Relaxed structures: Ga2SSe2

In Ga2SSe2, every Ga atom was replaced by Al or In. Each began in the structure of Ga2SSe2, and the atoms and the lattice relaxed within its symmetry.

Ga2SSe2 (Imm2), relaxed in PBEsol (VASP):
{"group": "Imm2", "cell": {"a": 3.808, "b": 11.276, "c": 5.462}, "sites": [["Ga", "4d", 0, 0.1565, 0.9994], ["S", "2a", 0, 0, 0.7543], ["Se", "4d", 0, 0.3456, 0.7837]]}

Ga2SSe2 (Imm2), relaxed in PBEsol+D4 (our DFT code):
{"group": "Imm2", "cell": {"a": 3.774, "b": 11.168, "c": 5.348}, "sites": [["Ga", "4d", 0, 0.1563, 0.0012], ["S", "2a", 0, 0, 0.2553], ["Se", "4d", 0, 0.3483, 0.2109]]}

Ga2SSe2 (Imm2), relaxed in r2SCAN+D4 (our DFT code):
{"group": "Imm2", "cell": {"a": 3.816, "b": 11.33, "c": 5.492}, "sites": [["Ga", "4d", 0, 0.1566, 0.9997], ["S", "2a", 0, 0, 0.2396], ["Se", "4d", 0, 0.3425, 0.2202]]}

Al2SSe2 (Imm2), relaxed in PBEsol+D4 (our DFT code):
{"group": "Imm2", "cell": {"a": 3.771, "b": 11.208, "c": 5.389}, "sites": [["Al", "4d", 0, 0.1554, 0.0001], ["S", "2a", 0, 0, 0.2457], ["Se", "4d", 0, 0.344, 0.2168]]}

Al2SSe2 (Imm2), relaxed in r2SCAN+D4 (our DFT code):
{"group": "Imm2", "cell": {"a": 3.814, "b": 11.352, "c": 5.513}, "sites": [["Al", "4d", 0, 0.156, 0.0016], ["S", "2a", 0, 0, 0.7701], ["Se", "4d", 0, 0.3381, 0.7736]]}

In2SSe2 (Imm2), relaxed in PBEsol (VASP):
{"group": "Imm2", "cell": {"a": 4.069, "b": 12.029, "c": 5.654}, "sites": [["In", "4d", 0, 0.1562, 0.002], ["S", "2a", 0, 0, 0.268], ["Se", "4d", 0, 0.352, 0.2038]]}

In2SSe2 (Imm2), relaxed in PBEsol+D4 (our DFT code):
{"group": "Imm2", "cell": {"a": 4.033, "b": 11.913, "c": 5.523}, "sites": [["In", "4d", 0, 0.156, 0.9972], ["S", "2a", 0, 0, 0.7214], ["Se", "4d", 0, 0.3551, 0.8024]]}

In2SSe2 (Imm2), relaxed in r2SCAN+D4 (our DFT code):
{"group": "Imm2", "cell": {"a": 4.088, "b": 12.152, "c": 5.704}, "sites": [["In", "4d", 0, 0.1559, 0.001], ["S", "2a", 0, 0, 0.2605], ["Se", "4d", 0, 0.348, 0.2085]]}

Al2SSe2 (Imm2), held on the lattice of Ga2SSe2, relaxed in r2SCAN (our DFT code):
{"group": "Imm2", "cell": {"a": 3.836, "b": 11.395, "c": 5.562}, "sites": [["Al", "4d", 0, 0.1563, 0.9979], ["S", "2a", 0, 0, 0.2254], ["Se", "4d", 0, 0.3367, 0.2292]]}

Al2SSe2 (Imm2), held on the lattice of Ga2SSe2, relaxed in PBEsol (VASP):
{"group": "Imm2", "cell": {"a": 3.809, "b": 11.279, "c": 5.465}, "sites": [["Al", "4d", 0, 0.1557, 0.0007], ["S", "2a", 0, 0, 0.7612], ["Se", "4d", 0, 0.342, 0.779]]}

Al2SSe2 (Imm2), held on the lattice of Ga2SSe2, relaxed in PBEsol+D4 (our DFT code):
{"group": "Imm2", "cell": {"a": 3.774, "b": 11.168, "c": 5.348}, "sites": [["Al", "4d", 0, 0.1553, 0], ["S", "2a", 0, 0, 0.7513], ["Se", "4d", 0, 0.3448, 0.7846]]}

Al2SSe2 (Imm2), held on the lattice of Ga2SSe2, relaxed in r2SCAN+D4 (our DFT code):
{"group": "Imm2", "cell": {"a": 3.816, "b": 11.331, "c": 5.492}, "sites": [["Al", "4d", 0, 0.1559, 0.9983], ["S", "2a", 0, 0, 0.2314], ["Se", "4d", 0, 0.3386, 0.2257]]}
